Relaxed surfaces of TiVN2 (R-3m)

Miller indices refer to the conventional cell with roughly a = 3.0 Å, c = 14.5 Å. A slab's termination, or an adsorbate's site, needn't be the most stable one. Unless it was free, the lattice is the bulk crystal's, which may come from another functional.

A (10-14) slab (40 N, 20 Ti and 20 V atoms), relaxed in r2SCAN:
80
Lattice="6.6303 0 0 -1.1907 10.631 0 0 0 23.2712" pbc="T T F"
N 0.639 4.697 7.327
N 3.359 10.012 7.327
N 1.933 0.708 7.411
N 5.891 2.037 7.405
N 3.3 3.354 7.423
N 4.652 6.024 7.411
N 1.981 7.353 7.405
N -0.61 8.669 7.423
V 6.539 0.031 7.522
Ti 3.938 1.393 7.532
Ti 5.319 4.035 7.542
V 2.628 5.346 7.522
Ti 0.028 6.708 7.532
Ti 1.408 9.351 7.542
V 1.235 2.685 7.581
V 3.955 8 7.581
N 6.559 0.078 9.533
Ti 1.88 0.736 9.521
N 3.867 1.388 9.521
Ti 3.237 3.393 9.533
N 5.279 4.055 9.487
V 0.695 4.738 9.462
N 2.649 5.394 9.533
Ti 4.6 6.051 9.521
N -0.044 6.704 9.521
Ti -0.673 8.709 9.533
N 1.368 9.371 9.487
V 3.414 10.054 9.462
V 5.851 2.032 9.611
N 1.244 2.72 9.568
V 1.94 7.348 9.611
N 3.964 8.036 9.568
Ti 6.514 0.078 11.636
Ti 1.243 2.736 11.636
N 3.254 3.404 11.6
V 5.293 4.101 11.568
N 0.643 4.734 11.614
Ti 2.603 5.394 11.636
Ti 3.963 8.051 11.636
N -0.656 8.719 11.6
V 1.383 9.417 11.568
N 3.362 10.049 11.614
N 1.844 0.738 11.657
V 3.824 1.371 11.703
N 5.863 2.068 11.671
N 4.564 6.053 11.657
V -0.087 6.686 11.703
N 1.952 7.384 11.671
N 6.468 0.078 13.739
Ti 5.88 2.079 13.738
N 1.242 2.751 13.703
V 3.266 3.44 13.661
Ti 0.606 4.736 13.75
N 2.557 5.394 13.739
Ti 1.969 7.394 13.738
N 3.962 8.067 13.703
V -0.644 8.755 13.661
Ti 3.326 10.052 13.75
V 1.792 0.734 13.809
N 3.838 1.417 13.784
N 5.25 4.083 13.75
V 4.512 6.049 13.809
N -0.072 6.732 13.784
N 1.34 9.399 13.75
V 6.488 0.126 15.749
Ti 3.798 1.436 15.729
V 1.251 2.787 15.69
Ti 5.179 4.079 15.739
V 2.578 5.441 15.749
Ti -0.112 6.752 15.729
V 3.971 8.103 15.69
Ti 1.268 9.395 15.739
N 5.816 2.118 15.849
N 1.906 7.434 15.849
N 1.848 0.775 15.944
N 3.226 3.435 15.867
N 0.554 4.764 15.86
N 4.567 6.091 15.944
N -0.685 8.75 15.867
N 3.274 10.079 15.86
